Relaxed surfaces of MgTi2O5 (Cmcm)

Miller indices refer to the conventional cell with roughly a = 3.7 Å, b = 9.7 Å, c = 10.0 Å. A slab's termination, or an adsorbate's site, needn't be the most stable one. Unless it was free, the lattice is the bulk crystal's, which may come from another functional.

A (023) slab (8 Mg, 40 O and 16 Ti atoms), relaxed in PBEsol:
64
Lattice="3.7247 0 0 1.8623 17.667 0 0 0 25.3146" pbc="T T F"
O 3.725 2.611 7.32
O 1.862 8.371 7.75
O 3.725 5.567 7.845
O 1.862 0.425 8.025
Mg 1.862 6.386 8.08
O 1.862 12.066 8.214
Ti 3.725 1.05 8.311
Ti 3.725 3.896 8.604
Ti 1.862 9.857 8.567
O 3.725 10.367 8.673
Ti 3.725 12.459 8.741
O 3.725 14.231 9.049
Mg 3.725 16.29 9.016
O 1.862 4.143 9.135
O 1.862 16.818 9.461
O 3.725 2.073 9.726
O 1.862 6.629 10.083
O 1.862 9.522 10.435
O 3.725 12.209 10.558
O 3.725 4.496 10.834
Mg 3.725 10.205 10.93
Ti 1.862 4.902 10.994
Ti 3.725 13.966 11.232
O 3.725 16.017 11.155
Ti 1.862 16.547 11.35
O 1.862 14.34 11.371
Ti 1.862 7.731 11.512
Mg 3.725 2.516 11.645
O 3.725 8.206 11.785
O 3.725 0.553 11.985
O 1.862 3.186 12.229
O 1.862 6.086 12.451
O 3.725 10.637 12.864
O 3.725 13.538 13.085
O 1.862 16.171 13.329
O 1.862 8.518 13.53
Mg 1.862 14.207 13.67
Ti 3.725 8.993 13.803
O 3.725 2.384 13.944
Ti 3.725 0.176 13.965
Ti 1.862 2.758 14.083
O 1.862 0.707 14.159
Ti 3.725 11.822 14.321
Mg 1.862 6.519 14.385
O 1.862 12.228 14.48
O 1.862 4.515 14.757
O 3.725 7.201 14.879
O 3.725 10.095 15.232
O 1.862 14.651 15.588
O 1.862 17.572 15.854
O 3.725 12.581 16.179
Mg 1.862 0.433 16.299
O 1.862 2.493 16.265
Ti 1.862 4.265 16.573
O 1.862 6.357 16.642
Ti 3.725 6.867 16.748
Ti 1.862 12.828 16.71
Ti 1.862 15.673 17.003
O 3.725 4.658 17.1
Mg 3.725 10.338 17.235
O 3.725 16.299 17.29
O 1.862 11.156 17.469
O 3.725 8.353 17.565
O 1.862 14.113 17.995

A (110) slab (6 Mg, 30 O and 12 Ti atoms), relaxed in PBEsol:
48
Lattice="5.201 0 0 0 9.9942 0 0 0 23.8374" pbc="T T F"
O 1.225 5.523 7.393
O 1.225 9.469 7.393
O 2.084 2.499 7.626
Mg 2.15 7.496 7.791
O 3.566 6.101 8.008
O 3.566 8.89 8.008
Ti 2.584 0.71 8.101
Ti 2.584 4.287 8.101
O 4.328 1.113 8.616
O 4.328 3.884 8.616
Ti 5.145 5.632 8.733
Ti 5.145 9.359 8.733
O 0.646 7.496 9.137
Mg 0.428 2.499 9.177
O 1.605 0.73 9.604
O 1.605 4.267 9.604
O 4.911 5.571 10.77
O 4.911 9.421 10.77
Mg 0.768 7.496 11.146
O 0.548 2.499 11.238
Ti 1.292 0.671 11.579
Ti 1.292 4.326 11.579
O 2.142 6.118 11.639
O 2.142 8.874 11.639
O 2.925 1.121 12.199
O 2.925 3.877 12.199
Ti 3.775 5.668 12.258
Ti 3.775 9.323 12.258
O 4.519 7.496 12.599
Mg 4.299 2.499 12.691
O 0.156 0.573 13.067
O 0.156 4.424 13.067
O 3.462 5.727 14.234
O 3.462 9.264 14.234
O 4.422 2.499 14.701
Mg 4.639 7.496 14.66
Ti 5.124 0.635 15.104
Ti 5.124 4.362 15.104
O 0.739 6.11 15.222
O 0.739 8.881 15.222
Ti 2.484 5.708 15.737
Ti 2.484 9.284 15.737
O 1.501 1.104 15.829
O 1.501 3.893 15.829
Mg 2.917 2.499 16.047
O 2.983 7.496 16.211
O 3.842 0.526 16.445
O 3.842 4.471 16.445

A (100) slab (12 Mg, 60 O and 24 Ti atoms), relaxed in PBEsol:
96
Lattice="9.7123 0 0 0 9.9942 0 0 0 24.0117" pbc="T T F"
O 0.431 1.097 7.183
O 0.431 3.9 7.183
O 9.281 6.094 7.183
O 9.281 8.897 7.183
O 2.873 0.568 7.342
O 7.721 2.499 7.274
O 2.873 4.429 7.342
O 6.839 5.565 7.342
O 1.992 7.496 7.274
O 6.839 9.426 7.342
Mg 1.82 2.499 7.405
Mg 7.892 7.496 7.405
Ti 8.367 0.683 7.48
Ti 8.367 4.314 7.48
Ti 1.345 5.68 7.48
Ti 1.345 9.311 7.48
Ti 3.557 0.649 9.067
O 5.318 1.127 9.095
O 5.318 3.87 9.095
Ti 3.557 4.348 9.067
Ti 6.156 5.646 9.067
O 4.395 6.124 9.095
O 4.395 8.867 9.095
Ti 6.156 9.345 9.067
O 2.759 2.499 9.192
Mg 6.763 2.499 9.216
Mg 2.949 7.496 9.216
O 6.954 7.496 9.192
O 7.995 0.684 9.254
O 7.995 4.313 9.254
O 1.717 5.681 9.254
O 1.717 9.31 9.254
O 3.037 0.583 11.017
Mg 1.917 2.499 11.032
O 3.037 4.414 11.017
O 6.675 5.58 11.017
Mg 7.795 7.496 11.032
O 6.675 9.411 11.017
O 0.457 1.129 11.145
O 7.612 2.499 11.12
O 0.457 3.868 11.145
O 9.255 6.126 11.145
O 2.1 7.496 11.12
O 9.255 8.865 11.145
Ti 8.428 0.67 11.188
Ti 8.428 4.327 11.188
Ti 1.285 5.667 11.188
Ti 1.285 9.324 11.188
Ti 3.572 0.67 12.824
Ti 3.572 4.327 12.824
Ti 6.141 5.667 12.824
Ti 6.141 9.324 12.824
O 5.313 1.129 12.867
O 2.756 2.499 12.892
O 5.313 3.868 12.867
O 4.399 6.126 12.867
O 6.956 7.496 12.892
O 4.399 8.865 12.867
O 7.893 0.583 12.994
Mg 6.773 2.499 12.979
O 7.893 4.414 12.994
O 1.819 5.58 12.994
Mg 2.939 7.496 12.979
O 1.819 9.411 12.994
O 3.139 0.684 14.758
Mg 1.907 2.499 14.795
O 7.615 2.499 14.82
O 3.139 4.313 14.758
O 6.573 5.681 14.758
O 2.098 7.496 14.82
Mg 7.805 7.496 14.795
O 6.573 9.31 14.758
Ti 8.413 0.649 14.945
O 0.462 1.127 14.917
O 0.462 3.87 14.917
Ti 8.413 4.348 14.945
Ti 1.299 5.646 14.945
O 9.251 6.124 14.917
O 9.251 8.867 14.917
Ti 1.299 9.345 14.945
Ti 3.511 0.683 16.532
Ti 3.511 4.314 16.532
Ti 6.201 5.68 16.532
Ti 6.201 9.311 16.532
Mg 6.676 2.499 16.607
Mg 3.036 7.496 16.607
O 7.729 0.568 16.67
O 2.865 2.499 16.738
O 7.729 4.429 16.67
O 1.983 5.565 16.67
O 6.848 7.496 16.738
O 1.983 9.426 16.67
O 5.287 1.097 16.829
O 5.287 3.9 16.829
O 4.425 6.094 16.829
O 4.425 8.897 16.829

A (011) slab (6 Mg, 30 O and 12 Ti atoms), relaxed in PBEsol:
48
Lattice="3.7247 0 0 0 13.936 0 0 0 25.1201" pbc="T T F"
O 0 13.366 7.128
Ti 1.862 13.563 7.664
O 0 7.267 7.946
O 1.862 5.025 8.202
O 1.862 1.178 8.46
Ti 0 5.551 8.618
Mg 1.862 3.123 8.869
O 0 10.035 9.023
O 1.862 12.704 9.298
O 0 3.515 9.396
Ti 0 8.248 9.47
Mg 1.862 10.642 9.478
O 1.862 8.431 10.01
O 0 6.275 10.212
Ti 1.862 0.277 10.473
O 0 0.635 10.69
O 1.862 2.315 10.872
Ti 0 2.796 11.168
O 1.862 10.648 11.456
O 0 8.412 11.762
Ti 1.862 8.821 12.019
O 0 4.329 12.109
Mg 0 6.329 12.195
O 1.862 13.439 12.193
Mg 0 0.041 12.925
O 1.862 6.867 12.928
O 0 2.041 13.012
Ti 1.862 11.486 13.101
O 0 11.894 13.358
O 1.862 9.658 13.664
Ti 0 3.574 13.952
O 1.862 4.055 14.248
O 0 5.735 14.43
Ti 1.862 6.093 14.647
O 0 0.095 14.909
O 1.862 11.875 15.11
Mg 1.862 9.664 15.642
Ti 0 12.058 15.65
O 0 2.855 15.724
O 1.862 7.602 15.822
O 0 10.271 16.097
Mg 1.862 3.247 16.251
Ti 0 0.819 16.503
O 1.862 5.192 16.66
O 1.862 1.346 16.918
O 0 13.039 17.174
Ti 1.862 6.743 17.457
O 0 6.94 17.992
